Crystal record: ThPo2Br2 (C2/m)

The starting structure is a guess, made by putting other elements into another crystal's structure, with its cell estimated from like compounds, by learned potentials and a fit to DFT's volumes.

Method
The geometry is from PBEsol (our DFT code, 600 eV cutoff) under symmetry constraints. Values from the machine-learned potential PET-MAD-S 1.6 follow a separate relaxation.

Computing times, on virtual CPUs of a shared AMD EPYC server
Method | k-points | One run
PBEsol (our DFT code) | 6×6×5 | 1.7 min on 2 CPUs
r2SCAN (VASP) | 6×6×5 | not given
HSE06 (our DFT code) | 6×6×5 | 2.6 min on 16 CPUs
HSEsol (our DFT code) | 6×6×5 | 2.8 min on 16 CPUs
PET-MAD-S 1.6 | n/a | under 1 s on 1 CPU
One run is the wall time to compute the 10-atom cell from scratch, at fixed geometry with those k-points, plus any analysis of its bands, orbitals and charges, which differs between methods.

The formation energy's elemental references include the Br2 molecule. Spin-orbit coupling splits the 6p bands of Po by 2 eV or more, so the gaps, masses and densities of states of a method without it are rough. The density of states is a broadened average over interpolated bands, and can be 20% or more from the value at the Fermi level itself.

Structure
The crystal is monoclinic (C2/m). Its primitive cell in fractional coordinates:
a, b, c = 8.035, 8.035, 7.485 Å; α, β, γ = 101.36°, 101.36°, 126.58°
Br 0.9919 0.4198 0.7547
Br 0.0081 0.5802 0.2453
Br 0.5802 0.0081 0.2453
Br 0.4198 0.9919 0.7547
Po 0.1349 0.1349 0.3759
Po 0.8651 0.8651 0.6241
Po 0.386 0.386 0.1394
Po 0.614 0.614 0.8606
Th 0.8515 0.1485 0
Th 0.1485 0.8515 0

Properties
Property | PBEsol | PET-MAD-S 1.6
Formation energy (eV/atom) | −1.201 | −1.438
Volume per atom (Å³) | 34.88 | 36.43
Bulk modulus (GPa) | 25 | 23
Density of states at E_F (states/eV per atom) | 0.20 | n/a
Shear modulus (GPa) | 12 | 11
Debye temperature from elasticity (K) | 128 | 122
Highest phonon at Γ (cm⁻¹) | 165 | 170

It has no band gap in PBEsol, and the states at the Fermi level are mainly Po p. It has none in HSE06 or HSEsol either.

Stability
At 0 K, PBEsol finds no imaginary vibration at the zone centre.